Relaxed point defects in Ga2BiP (I-42d)

Each is one defect in a periodic cell, named by the atoms that it adds and removes. Nearby atoms may have rearranged, and its site needn't be the most stable one. Unless it was free, the lattice is the bulk crystal's, which may come from another functional.

Be in place of one Ga atom (BeBi12Ga23P12, charge +1), relaxed in r2SCAN:
48
Lattice="8.8538 2.9513 5.8128 2.9513 8.8538 -5.8128 -2.9513 8.8538 5.8128" pbc="T T T"
Bi 3.004 8.866 -5.728
Bi 2.971 11.753 -2.964
Ga 1.308 4.401 -1.698
Ga 1.444 10.099 -1.483
Ga 7.335 10.133 -1.54
Ga 4.362 13.537 -1.481
Ga 4.188 7.441 -1.125
P 8.795 8.877 -0.077
Bi 5.836 11.804 0.004
P 2.932 14.768 -0.025
P 2.847 8.913 0.086
Ga 4.168 16.333 1.277
Ga 7.659 7.407 1.416
Ga 9.93 10.423 1.36
Ga 1.79 13.238 1.419
Ga 7.604 13.286 1.444
Be 1.485 1.445 1.483
Ga 1.733 7.35 1.521
Ga 4.118 10.335 1.514
Ga 4.14 4.259 1.637
P 3.177 18.23 2.317
Bi 0.041 14.858 2.746
P 2.95 5.85 2.929
Bi 5.918 8.839 2.899
Bi -0.05 8.851 2.939
P 8.801 11.825 2.926
Bi 5.819 14.82 2.869
Bi 6.063 3.021 3.028
P 2.899 11.785 2.981
Ga 4.519 7 4.294
Ga 4.429 12.991 4.336
Ga 7.335 16.539 4.312
Ga -1.538 7.086 4.363
Ga 7.357 10.609 4.365
Ga 7.487 4.738 4.466
Ga 1.464 10.507 4.456
Bi 3.111 8.77 5.696
P 5.922 5.879 5.84
P 5.889 11.814 5.821
Bi 8.807 14.788 5.789
Bi 8.81 8.845 5.892
Bi 2.948 14.638 5.919
P 0.209 11.26 6.381
Ga 7.097 13.291 7.241
Ga 7.06 7.327 7.322
Ga 4.693 10.326 7.251
P 5.88 8.852 8.708
P 5.877 14.745 8.686

Pd in place of one Ga atom (Bi12Ga23P12Pd, charge -1), loosely relaxed in r2SCAN:
48
Lattice="8.8538 2.9513 5.8128 2.9513 8.8538 -5.8128 -2.9513 8.8538 5.8128" pbc="T T T"
Bi 3.104 11.731 -3.055
P 5.866 8.783 -2.782
Ga 1.419 4.216 -1.536
Ga 1.56 10.081 -1.516
Ga 4.313 13.568 -1.47
Ga 4.437 7.576 -1.353
Ga 7.36 10.011 -1.415
P 2.855 3.01 -0.123
P 2.953 8.845 0.017
P 8.877 8.877 0.045
Bi 0.026 11.788 -0.035
Bi 5.894 11.84 -0.023
P 2.914 14.796 0.017
Bi 0.152 0.123 0.062
Bi 5.892 5.813 0.082
Pd 2.22 1.454 1.426
Ga 1.748 7.364 1.44
Ga 4.157 10.341 1.431
Ga 1.758 13.276 1.436
Ga 4.031 4.323 1.501
Ga 7.651 7.382 1.457
Ga 10.108 10.389 1.454
Ga 7.671 13.266 1.462
Ga 4.065 16.285 1.49
P 2.918 5.889 2.934
P 8.824 5.904 2.889
Bi -0.016 8.845 2.889
Bi 5.895 8.865 2.913
P 2.964 11.81 2.892
P 8.881 11.806 2.923
Bi 0.021 14.778 2.895
Bi 5.902 14.788 2.879
Ga 1.419 10.67 4.311
Ga 4.437 13.015 4.331
Ga 7.387 4.707 4.386
Ga -1.537 7.122 4.369
Ga 4.41 7.096 4.368
Ga 7.393 10.614 4.368
Ga 7.357 16.517 4.382
P 5.899 5.91 5.83
Bi 8.813 8.841 5.837
Bi 2.881 8.877 5.791
P 5.903 11.817 5.799
Ga 4.696 10.315 7.22
Ga 7.093 13.293 7.246
Ga 7.084 7.34 7.358
P 5.857 8.863 8.723
Bi 2.95 11.758 8.745

Pd in place of one Ga atom (Bi12Ga23P12Pd, charge +1), relaxed in r2SCAN:
48
Lattice="8.8538 2.9513 5.8128 2.9513 8.8538 -5.8128 -2.9513 8.8538 5.8128" pbc="T T T"
Bi 3.002 11.665 -2.974
P 5.837 8.809 -2.795
Ga 1.446 4.232 -1.547
Ga 1.481 9.948 -1.465
Ga 4.463 13.532 -1.453
Ga 4.445 7.575 -1.356
Ga 7.364 10.015 -1.426
P 2.806 3.029 -0.064
P 2.947 8.824 0.029
Bi 0.054 11.805 -0.039
Bi 5.905 11.79 0.034
P 2.969 14.757 -0.013
Bi 0.051 0.19 0.06
Ga 7.669 7.401 1.433
Ga 1.782 13.295 1.429
Pd 2.06 1.476 1.462
Ga 4.077 4.356 1.492
Ga 1.742 7.338 1.453
Ga 4.104 10.335 1.459
Ga 10.075 10.373 1.461
Ga 7.667 13.313 1.459
Ga 4.114 16.277 1.494
P 2.948 5.891 2.923
Bi 0.005 8.895 2.867
Bi 5.883 8.854 2.878
P 2.936 11.823 2.912
P 8.826 11.784 2.904
Bi 0.034 14.796 2.868
Bi 5.924 14.796 2.919
Ga 7.373 4.79 4.345
Ga 7.337 10.602 4.35
Ga 4.433 13.007 4.33
Ga 4.402 7.137 4.366
Ga -1.43 7.171 4.381
Ga 1.403 10.683 4.36
Ga 7.41 16.536 4.371
P 5.884 5.947 5.818
Bi 2.891 8.903 5.809
Bi 8.828 8.871 5.79
P 5.894 11.815 5.792
P 5.946 17.729 5.818
Bi 2.964 14.68 5.87
Ga 4.718 10.328 7.249
Ga 7.083 13.284 7.227
Ga 7.127 7.376 7.291
P 5.927 8.891 8.748
P 5.904 14.792 8.671
Bi 2.964 11.766 8.752

Pd in place of one Ga atom (Bi12Ga23P12Pd, charge -3), loosely relaxed in r2SCAN:
48
Lattice="8.8538 2.9513 5.8128 2.9513 8.8538 -5.8128 -2.9513 8.8538 5.8128" pbc="T T T"
Bi 3.063 11.726 -3.077
Bi 2.954 5.969 -2.932
P 5.899 8.838 -2.783
Ga 1.514 4.17 -1.527
Ga 1.538 10.084 -1.538
Ga 4.304 13.561 -1.494
Ga 4.479 7.62 -1.394
Ga 7.423 9.961 -1.441
Bi 5.924 11.818 -0.074
P 2.946 8.847 0.001
Bi 0.028 11.792 -0.029
P 2.919 14.813 0.007
Bi 5.896 5.86 0.082
Bi 0.154 0.18 0.158
Ga 4.031 4.343 1.449
Ga 1.712 7.394 1.442
Ga 7.69 7.367 1.438
Ga 4.176 10.352 1.393
Ga 10.112 10.429 1.363
Ga 1.754 13.312 1.444
Ga 7.672 13.266 1.442
Pd 2.227 1.546 1.521
Ga 4.059 16.331 1.479
Bi 5.905 14.789 2.844
Bi 5.849 2.944 2.913
P 2.896 5.892 2.901
P 8.844 5.907 2.909
Bi -0.019 8.872 2.933
Bi 5.902 8.851 2.887
P 3.006 11.832 2.855
P 8.86 11.789 2.91
Ga 4.403 7.074 4.337
Ga 1.49 10.703 4.3
Ga 4.447 13.047 4.338
Ga 7.406 4.64 4.379
Ga -1.59 7.159 4.41
Ga 7.377 10.609 4.367
Ga 7.372 16.504 4.355
P 0.004 11.846 5.695
P 5.902 5.9 5.796
Bi 8.832 8.815 5.811
Bi 2.91 8.87 5.77
P 5.895 11.819 5.813
P 5.964 17.702 5.866
Ga 4.661 10.342 7.246
Ga 7.063 7.345 7.335
Ga 7.099 13.304 7.253
P 5.858 8.883 8.719

Pd in place of one Ga atom (Bi12Ga23P12Pd, charge -2, atomic moments summing to 0.7 μB), loosely relaxed in r2SCAN:
48
Lattice="8.8538 2.9513 5.8128 2.9513 8.8538 -5.8128 -2.9513 8.8538 5.8128" pbc="T T T"
Bi 3.091 11.72 -3.065
Bi 2.964 5.94 -2.916
P 5.885 8.799 -2.771
Ga 1.47 4.19 -1.519
Ga 1.558 10.081 -1.523
Ga 4.315 13.559 -1.484
Ga 4.454 7.591 -1.365
Ga 7.389 9.981 -1.416
P 2.951 8.842 0.02
Bi 0.031 11.787 -0.031
Bi 5.91 11.827 -0.041
P 2.92 14.801 0.012
Bi 0.143 0.129 0.105
Bi 5.904 5.837 0.082
P 8.898 8.858 0.055
Ga 4.171 10.342 1.418
Ga 10.111 10.401 1.419
Ga 1.759 13.295 1.444
Pd 2.218 1.462 1.453
Ga 4.054 4.342 1.478
Ga 1.736 7.376 1.454
Ga 7.674 7.374 1.459
Ga 7.677 13.262 1.455
Ga 4.062 16.317 1.477
Bi 5.876 2.916 2.932
P 2.918 5.887 2.925
P 8.839 5.901 2.909
Bi -0.019 8.855 2.916
Bi 5.905 8.858 2.909
P 2.987 11.818 2.877
P 8.876 11.796 2.924
Bi 5.905 14.788 2.856
Ga 1.451 10.687 4.304
Ga 4.45 13.028 4.332
Ga 7.397 4.666 4.385
Ga -1.561 7.13 4.387
Ga 4.418 7.08 4.357
Ga 7.392 10.61 4.375
Ga 7.366 16.504 4.369
P -0.036 11.855 5.707
P 5.91 5.9 5.818
Bi 8.828 8.827 5.834
Bi 2.901 8.875 5.775
P 5.902 11.816 5.811
Ga 4.68 10.326 7.236
Ga 7.1 13.298 7.252
Ga 7.083 7.335 7.352
P 5.86 8.866 8.721

Pd in place of one Ga atom (Bi12Ga23P12Pd, atomic moments summing to 0.7 μB), loosely relaxed in r2SCAN:
48
Lattice="8.8538 2.9513 5.8128 2.9513 8.8538 -5.8128 -2.9513 8.8538 5.8128" pbc="T T T"
Bi 3.058 11.704 -2.999
P 5.852 8.794 -2.798
Ga 1.441 4.216 -1.543
Ga 1.526 10.016 -1.485
Ga 4.415 13.548 -1.454
Ga 4.444 7.575 -1.36
Ga 7.368 10.007 -1.427
P 2.841 3.007 -0.102
Bi 0.1 0.145 0.049
P 2.959 8.832 0.024
P 8.892 8.878 0.027
Bi 0.041 11.794 -0.034
Bi 5.91 11.804 0.012
P 2.955 14.769 -0.001
Pd 2.125 1.464 1.438
Ga 1.756 7.347 1.444
Ga 7.667 7.389 1.446
Ga 1.776 13.283 1.429
Ga 4.063 4.332 1.49
Ga 4.137 10.331 1.453
Ga 10.098 10.382 1.465
Ga 7.673 13.29 1.462
Ga 4.096 16.275 1.492
P 2.946 5.885 2.925
Bi 0.003 8.861 2.873
Bi 5.901 8.858 2.901
P 2.957 11.817 2.9
P 8.859 11.796 2.917
Bi 0.034 14.782 2.883
Bi 5.918 14.792 2.899
Ga 1.42 10.67 4.326
Ga 4.442 13.01 4.331
Ga 7.379 4.748 4.363
Ga -1.469 7.141 4.374
Ga 4.415 7.115 4.368
Ga 7.373 10.61 4.363
Ga 7.387 16.523 4.379
P 5.898 5.928 5.829
Bi 2.889 8.884 5.798
Bi 8.831 8.852 5.81
P 5.904 11.814 5.798
Bi 2.957 14.674 5.879
Ga 4.715 10.311 7.229
Ga 7.095 13.288 7.238
Ga 7.118 7.359 7.324
P 5.898 8.872 8.74
Bi 2.965 11.754 8.744
P 5.892 14.77 8.688

Li in place of one Ga atom (Bi12Ga23LiP12, charge -2), relaxed in r2SCAN:
48
Lattice="8.8538 2.9513 5.8128 2.9513 8.8538 -5.8128 -2.9513 8.8538 5.8128" pbc="T T T"
Bi 3.017 8.962 -5.666
Bi 3.037 11.723 -3.077
Bi 2.942 5.949 -2.927
P 5.906 8.809 -2.815
Ga 1.517 4.169 -1.491
Ga 1.524 10.095 -1.527
Ga 4.307 13.548 -1.519
Ga 4.459 7.63 -1.411
Ga 7.4 9.959 -1.448
Bi 5.904 11.814 -0.075
P 8.878 8.838 0.048
P 2.947 8.859 -0.002
Bi 0.013 11.784 -0.006
P 2.927 14.779 0.007
Bi 5.912 5.885 0.055
Li 2.036 1.462 1.424
Ga 4.1 4.422 1.432
Ga 1.726 7.399 1.448
Ga 4.173 10.345 1.407
Ga 10.066 10.386 1.391
Ga 7.659 13.252 1.429
Ga 7.675 7.366 1.477
Ga 1.75 13.293 1.452
Ga 4.093 16.243 1.509
Bi 5.855 2.936 2.913
P 2.913 5.904 2.908
P 8.845 5.893 2.939
Bi 5.888 8.853 2.916
P 2.99 11.814 2.879
P 8.852 11.795 2.912
Bi 5.921 14.756 2.883
Bi -0.016 8.866 2.956
Ga 1.479 10.698 4.337
Ga 7.381 4.64 4.392
Ga -1.579 7.145 4.424
Ga 4.394 7.084 4.365
Ga 7.382 10.608 4.372
Ga 4.444 13.016 4.354
Ga 7.378 16.506 4.373
P 0.025 11.868 5.745
P 5.896 5.906 5.815
Bi 8.834 8.831 5.825
Bi 2.898 8.859 5.805
P 5.9 11.805 5.829
Ga 7.078 7.349 7.336
Ga 4.669 10.324 7.256
Ga 7.094 13.286 7.282
P 5.874 8.867 8.731

Li in place of one Ga atom (Bi12Ga23LiP12), relaxed in r2SCAN:
48
Lattice="8.8538 2.9513 5.8128 2.9513 8.8538 -5.8128 -2.9513 8.8538 5.8128" pbc="T T T"
Bi 2.924 8.99 -5.683
Bi 3.032 11.656 -3.135
Bi 2.953 5.948 -2.931
Ga 1.479 4.185 -1.491
Ga 1.511 10.096 -1.518
Ga 4.352 13.527 -1.521
Ga 4.448 7.62 -1.388
Ga 7.371 9.951 -1.433
Bi 5.905 11.808 -0.077
P 8.863 8.847 0.046
P 2.942 8.857 -0.015
Bi 0.011 11.788 0.007
P 2.953 14.752 -0.019
Li 2.154 1.507 1.435
Ga 1.736 7.39 1.427
Ga 4.174 10.333 1.401
Ga 7.658 13.274 1.445
Ga 4.107 4.378 1.463
Ga 7.648 7.385 1.495
Ga 10.029 10.364 1.47
Ga 1.761 13.297 1.451
Ga 4.125 16.207 1.525
P 3.014 11.821 2.848
Bi 5.872 2.904 2.927
P 2.912 5.888 2.872
P 8.835 5.904 2.914
Bi -0.004 8.863 2.918
Bi 5.867 8.852 2.92
P 8.817 11.796 2.921
Bi 5.941 14.759 2.91
P 2.945 17.627 2.973
Ga 1.516 10.686 4.292
Ga 7.36 4.723 4.386
Ga 4.361 7.095 4.375
Ga -1.514 7.19 4.45
Ga 7.363 10.598 4.387
Ga 4.445 13.001 4.357
Ga 7.392 16.519 4.417
P 0.064 11.888 5.654
P 5.872 5.935 5.814
Bi 8.819 8.833 5.825
Bi 2.878 8.863 5.806
P 5.893 11.795 5.827
Bi 2.969 14.725 5.851
Ga 4.68 10.319 7.264
Ga 7.086 13.283 7.278
Ga 7.076 7.366 7.378
P 5.865 8.894 8.77

Li in place of one Ga atom (Bi12Ga23LiP12, charge -1, atomic moments summing to 0.7 μB), relaxed in r2SCAN:
48
Lattice="8.8538 2.9513 5.8128 2.9513 8.8538 -5.8128 -2.9513 8.8538 5.8128" pbc="T T T"
Bi 2.968 8.966 -5.687
Bi 3.035 11.698 -3.103
Bi 2.948 5.947 -2.924
P 5.903 8.79 -2.826
Ga 1.496 4.176 -1.487
Ga 1.52 10.098 -1.52
Ga 4.326 13.537 -1.519
Ga 4.451 7.625 -1.396
Ga 7.384 9.955 -1.436
Bi 5.904 11.813 -0.075
Bi 5.918 5.878 0.047
P 8.873 8.843 0.047
P 2.945 8.86 -0.007
Bi 0.012 11.787 -0.001
P 2.938 14.766 -0.003
Li 2.08 1.473 1.426
Ga 1.731 7.393 1.437
Ga 4.173 10.34 1.406
Ga 10.046 10.371 1.44
Ga 7.659 13.263 1.435
Ga 4.101 4.401 1.456
Ga 7.663 7.376 1.485
Ga 1.753 13.292 1.452
Ga 4.11 16.226 1.515
Bi 5.863 2.917 2.922
P 2.913 5.898 2.894
P 8.844 5.9 2.925
Bi -0.008 8.865 2.934
Bi 5.88 8.855 2.917
P 3 11.817 2.866
P 8.838 11.802 2.916
Bi 5.93 14.757 2.895
Ga 1.496 10.69 4.317
Ga 7.372 4.684 4.386
Ga 4.383 7.091 4.368
Ga -1.543 7.16 4.428
Ga 7.374 10.606 4.377
Ga 4.444 13.008 4.355
Ga 7.382 16.511 4.392
P 0.042 11.876 5.704
P 5.887 5.92 5.814
Bi 8.827 8.835 5.822
Bi 2.89 8.861 5.804
P 5.898 11.801 5.826
Ga 4.675 10.323 7.258
Ga 7.091 13.285 7.278
Ga 7.078 7.361 7.352
P 5.868 8.88 8.746

Cr in place of one Ga atom (Bi12CrGa23P12, charge +3, atomic moments summing to 1.9 μB), loosely relaxed in r2SCAN:
48
Lattice="8.8538 2.9513 5.8128 2.9513 8.8538 -5.8128 -2.9513 8.8538 5.8128" pbc="T T T"
Bi 2.945 8.885 -5.777
Bi 2.984 11.746 -2.972
P 5.888 8.837 -2.869
Ga 1.468 4.168 -1.477
Ga 4.423 13.554 -1.468
Ga 4.409 7.671 -1.41
Ga 1.469 10.055 -1.443
Ga 7.368 10.057 -1.42
Bi 5.869 5.888 0.014
P 2.945 8.859 0.002
Bi 5.893 11.829 0.009
P 2.948 14.743 -0.015
Cr 1.907 1.456 1.416
Ga 1.785 13.277 1.441
Ga 4.109 4.397 1.489
Ga 1.771 7.394 1.464
Ga 7.692 7.394 1.451
Ga 4.169 10.342 1.476
Ga 10.023 10.334 1.475
Ga 7.669 13.3 1.468
Ga 4.12 16.229 1.469
P 2.935 5.903 2.907
Bi -0.003 8.84 2.895
Bi 5.899 8.809 2.896
P 2.948 11.81 2.897
P 8.842 11.809 2.909
Bi 0.019 14.751 2.871
Bi 5.9 14.766 2.917
Ga 1.498 10.625 4.343
Ga 7.359 4.736 4.373
Ga -1.479 7.11 4.386
Ga 4.414 7.093 4.383
Ga 7.395 10.618 4.365
Ga 4.431 13.003 4.377
Ga 7.39 16.547 4.354
P 0.018 11.837 5.744
P 5.896 5.91 5.824
Bi 2.923 8.859 5.813
Bi 8.846 8.853 5.8
P 5.909 11.786 5.788
Bi 8.831 14.771 5.791
P 5.911 17.706 5.799
Ga 7.096 7.384 7.286
Ga 4.726 10.337 7.262
Ga 7.103 13.272 7.278
P 5.903 8.87 8.722
Bi 2.958 11.783 8.721
P 5.89 14.745 8.702

Cr in place of one Ga atom (Bi12CrGa23P12, charge +1, atomic moments summing to 1.9 μB), loosely relaxed in r2SCAN:
48
Lattice="8.8538 2.9513 5.8128 2.9513 8.8538 -5.8128 -2.9513 8.8538 5.8128" pbc="T T T"
Bi 2.952 8.866 -5.762
Bi 2.996 11.753 -2.962
Bi 2.949 5.931 -2.933
P 5.863 8.843 -2.875
Ga 1.478 4.156 -1.484
Ga 1.471 10.036 -1.461
Ga 4.438 13.549 -1.454
Ga 4.4 7.631 -1.401
Ga 7.368 10.041 -1.435
Bi 0.014 5.907 -0.016
Bi 5.904 5.883 0.026
P 2.943 8.867 0.015
Bi 5.912 11.811 0.019
P 2.949 14.745 -0.005
Cr 1.895 1.463 1.403
Ga 1.759 13.278 1.445
Ga 4.116 16.252 1.447
Ga 4.136 4.408 1.498
Ga 1.765 7.365 1.453
Ga 7.663 7.369 1.469
Ga 4.14 10.34 1.452
Ga 9.998 10.322 1.47
Ga 7.657 13.308 1.466
P 2.956 5.9 2.926
Bi -0.006 8.863 2.886
Bi 5.903 8.862 2.9
P 2.961 11.817 2.9
P 8.838 11.811 2.915
Bi 5.899 14.79 2.916
Ga 1.483 10.621 4.324
Ga 7.356 4.715 4.377
Ga -1.465 7.111 4.368
Ga 4.441 7.1 4.359
Ga 7.363 10.614 4.367
Ga 4.421 13.01 4.352
Ga 7.382 16.535 4.358
P 5.906 5.922 5.837
Bi 2.936 8.855 5.798
P 0.026 11.849 5.764
P 5.896 11.815 5.81
Bi 8.855 14.766 5.797
P 5.9 17.698 5.814
Ga 4.72 10.311 7.237
Ga 7.111 7.393 7.279
Ga 7.084 13.283 7.251
P 5.908 8.866 8.733
Bi 2.966 11.769 8.725
P 5.905 14.741 8.729

Cr in place of one Ga atom (Bi12CrGa23P12, charge -1, atomic moments summing to 3.2 μB), loosely relaxed in r2SCAN:
48
Lattice="8.8538 2.9513 5.8128 2.9513 8.8538 -5.8128 -2.9513 8.8538 5.8128" pbc="T T T"
Bi 3.043 11.766 -3.025
Bi 2.963 5.939 -2.93
P 5.905 8.762 -2.757
Ga 1.449 4.217 -1.533
Ga 1.535 10.085 -1.505
Ga 4.335 13.572 -1.475
Ga 4.428 7.58 -1.352
Ga 7.394 9.998 -1.409
P 2.915 3.041 -0.119
P 2.947 8.856 0.015
Bi 0.016 11.791 -0.018
Bi 5.902 11.828 -0.034
P 2.92 14.786 0.014
Bi 0.071 0.074 0.055
Bi 5.899 5.833 0.078
P 8.886 8.852 0.051
Cr 2.116 1.446 1.433
Ga 1.741 7.383 1.449
Ga 4.161 10.346 1.425
Ga 10.084 10.381 1.437
Ga 1.757 13.281 1.443
Ga 7.672 13.265 1.446
Ga 4.068 4.372 1.486
Ga 7.661 7.368 1.463
Ga 4.09 16.256 1.491
P 2.921 5.903 2.929
P 8.833 5.897 2.911
Bi -0.023 8.853 2.909
Bi 5.899 8.865 2.905
P 2.972 11.811 2.889
P 8.87 11.808 2.921
Bi 5.911 14.767 2.884
Ga 1.444 10.669 4.31
Ga 4.436 13.013 4.34
Ga 7.373 4.687 4.377
Ga -1.544 7.114 4.373
Ga 4.412 7.101 4.359
Ga 7.382 10.62 4.363
Ga 7.367 16.506 4.372
P 5.898 5.913 5.821
Bi 2.891 8.872 5.794
Bi 8.829 8.854 5.822
P 5.899 11.813 5.811
Ga 4.693 10.312 7.231
Ga 7.088 7.359 7.313
Ga 7.091 13.294 7.255
P 5.871 8.85 8.72
Bi 2.938 11.765 8.735

Cr in place of one Ga atom (Bi12CrGa23P12, charge -3, atomic moments summing to 3.2 μB), relaxed in r2SCAN:
48
Lattice="8.8538 2.9513 5.8128 2.9513 8.8538 -5.8128 -2.9513 8.8538 5.8128" pbc="T T T"
Bi 2.963 8.869 -5.719
Bi 3.065 11.694 -3.04
Bi 2.986 5.955 -2.881
P 5.898 8.784 -2.609
Ga 1.554 4.129 -1.486
Ga 1.528 10.085 -1.467
Ga 4.355 13.531 -1.482
Ga 4.452 7.609 -1.266
Ga 7.409 9.965 -1.341
Bi 0.021 5.86 0.014
Bi 0.022 11.827 0.006
Bi 5.967 11.857 0.009
P 2.903 14.796 -0.044
P 2.921 8.852 0.08
Ga 3.427 16.979 0.878
Ga 4.181 10.37 1.422
Cr 2.052 1.304 1.452
Ga 4.107 4.351 1.469
Ga 7.705 7.321 1.459
Ga 1.705 7.393 1.523
Ga 10.049 10.346 1.452
Ga 1.79 13.33 1.45
Ga 7.618 13.367 1.593
Bi 5.699 14.981 2.638
P 2.942 5.872 2.925
Bi 5.936 8.849 2.888
P 8.863 11.809 2.946
P 3.024 11.852 2.886
Bi -0.022 8.854 3.042
Ga 4.469 7.061 4.341
Ga 4.562 13.096 4.255
Ga 7.312 16.414 4.284
Ga 7.377 4.613 4.368
Ga -1.64 7.033 4.363
Ga 7.399 10.607 4.392
Ga 1.581 10.677 4.35
P 5.92 5.85 5.824
Bi 3 8.833 5.796
P 0.039 11.794 5.768
P 5.924 11.835 5.818
Bi 2.985 14.65 5.899
P 5.979 17.648 5.88
Ga 4.726 10.327 7.222
Ga 7.118 7.307 7.291
Ga 7.146 13.273 7.288
P 5.852 8.792 8.667
Bi 2.915 11.724 8.735
P 5.917 14.718 8.763

Cr in place of one Ga atom (Bi12CrGa23P12, charge -2, atomic moments summing to 3.8 μB), loosely relaxed in r2SCAN:
48
Lattice="8.8538 2.9513 5.8128 2.9513 8.8538 -5.8128 -2.9513 8.8538 5.8128" pbc="T T T"
Bi 3.006 11.748 -3.025
Bi 2.951 5.957 -2.926
P 5.905 8.786 -2.76
Ga 1.495 4.181 -1.524
Ga 1.514 10.077 -1.495
Ga 4.319 13.556 -1.484
Ga 4.451 7.596 -1.363
Ga 7.418 9.961 -1.429
Bi 5.92 11.811 -0.06
P 2.943 8.847 0.019
Bi 0.012 11.792 -0.003
P 2.916 14.794 0.01
Bi 0.057 0.1 0.098
Bi 5.911 5.857 0.087
Ga 4.173 10.346 1.411
Ga 10.078 10.391 1.406
Ga 7.668 13.26 1.446
Cr 2.102 1.484 1.46
Ga 4.073 4.376 1.46
Ga 1.723 7.387 1.461
Ga 7.679 7.366 1.463
Ga 1.753 13.3 1.453
Ga 4.072 16.287 1.483
Bi 5.856 2.923 2.91
P 2.91 5.889 2.917
P 8.837 5.894 2.926
Bi -0.025 8.865 2.936
Bi 5.899 8.853 2.903
P 2.996 11.821 2.87
P 8.856 11.794 2.924
Bi 5.907 14.774 2.863
Ga 1.488 10.682 4.307
Ga 4.442 13.033 4.343
Ga 7.37 4.652 4.37
Ga -1.574 7.136 4.399
Ga 4.408 7.079 4.351
Ga 7.374 10.611 4.372
Ga 7.372 16.498 4.364
P 0.027 11.885 5.694
P 5.899 5.9 5.812
Bi 8.837 8.829 5.816
Bi 2.905 8.86 5.786
P 5.892 11.813 5.82
P 5.949 17.691 5.87
Ga 4.67 10.324 7.244
Ga 7.071 7.356 7.317
Ga 7.089 13.294 7.265
P 5.865 8.862 8.722

Cr in place of one Ga atom (Bi12CrGa23P12, atomic moments summing to 2.6 μB), loosely relaxed in r2SCAN:
48
Lattice="8.8538 2.9513 5.8128 2.9513 8.8538 -5.8128 -2.9513 8.8538 5.8128" pbc="T T T"
Bi 2.993 11.759 -3.003
P 5.904 8.77 -2.797
Ga 1.458 4.209 -1.53
Ga 1.501 10.044 -1.492
Ga 4.416 13.548 -1.474
Ga 4.43 7.588 -1.376
Ga 7.391 10.006 -1.423
P 2.886 3.023 -0.074
P 8.879 8.848 0.03
P 2.95 8.856 0.004
Bi 0.02 11.802 -0.022
Bi 5.904 11.8 -0.004
P 2.95 14.75 -0.002
Bi 0.019 0.079 0.061
Ga 1.757 7.371 1.44
Ga 4.135 10.335 1.447
Ga 1.765 13.278 1.443
Ga 7.668 13.282 1.444
Cr 2.009 1.452 1.457
Ga 4.096 4.386 1.479
Ga 7.66 7.37 1.455
Ga 10.049 10.353 1.459
Ga 4.131 16.225 1.477
Bi 5.895 2.925 2.929
P 2.943 5.903 2.918
P 8.845 5.904 2.901
Bi -0.008 8.862 2.886
Bi 5.899 8.859 2.897
P 2.954 11.81 2.908
P 8.845 11.803 2.915
Bi 0.014 14.787 2.878
Bi 5.922 14.761 2.908
Ga 1.435 10.651 4.335
Ga 4.43 13.003 4.349
Ga 7.37 4.721 4.37
Ga -1.482 7.132 4.384
Ga 4.418 7.113 4.357
Ga 7.363 10.618 4.361
Ga 7.381 16.519 4.366
P 5.893 5.93 5.824
Bi 2.908 8.871 5.803
Bi 8.842 8.869 5.798
P 5.897 11.813 5.814
Bi 2.952 14.698 5.868
Ga 4.698 10.325 7.248
Ga 7.089 13.293 7.247
Ga 7.094 7.399 7.284
P 5.895 8.875 8.74

Mn in place of one Ga atom (Bi12Ga23MnP12, charge +2, atomic moments summing to 2.2 μB), loosely relaxed in r2SCAN:
48
Lattice="8.8538 2.9513 5.8128 2.9513 8.8538 -5.8128 -2.9513 8.8538 5.8128" pbc="T T T"
Bi 2.941 8.889 -5.782
P 5.859 8.819 -2.873
Bi 2.978 11.748 -2.945
Ga 1.473 4.162 -1.48
Ga 1.472 10.015 -1.46
Ga 4.453 13.55 -1.452
Ga 4.399 7.62 -1.397
Ga 7.355 10.041 -1.43
P 2.95 2.996 -0.035
Bi 0.015 5.911 -0.016
Bi 5.902 5.881 0.021
P 2.942 8.854 0.017
Bi 5.904 11.807 0.022
P 2.955 14.742 -0.015
Mn 1.92 1.458 1.425
Ga 1.762 13.292 1.446
Ga 4.14 4.409 1.501
Ga 1.764 7.358 1.466
Ga 7.658 7.378 1.463
Ga 4.136 10.33 1.457
Ga 10.004 10.325 1.463
Ga 7.667 13.308 1.465
Ga 4.118 16.243 1.457
P 2.964 5.9 2.928
Bi -0.004 8.876 2.885
Bi 5.9 8.862 2.905
P 2.955 11.815 2.889
P 8.835 11.803 2.906
Bi -0.011 14.774 2.872
Bi 5.923 14.775 2.926
Ga 1.472 10.635 4.338
Ga 7.358 4.74 4.361
Ga -1.457 7.116 4.368
Ga 4.446 7.101 4.367
Ga 7.364 10.61 4.369
Ga 4.41 13.006 4.352
Ga 7.389 16.555 4.358
P 5.912 5.922 5.836
Bi 2.938 8.858 5.795
P 5.895 11.811 5.802
Bi 8.852 14.762 5.78
P 5.9 17.697 5.805
Ga 4.723 10.317 7.24
Ga 7.071 13.281 7.247
Ga 7.117 7.392 7.283
P 5.916 8.875 8.726
Bi 2.968 11.759 8.731
P 5.909 14.758 8.713
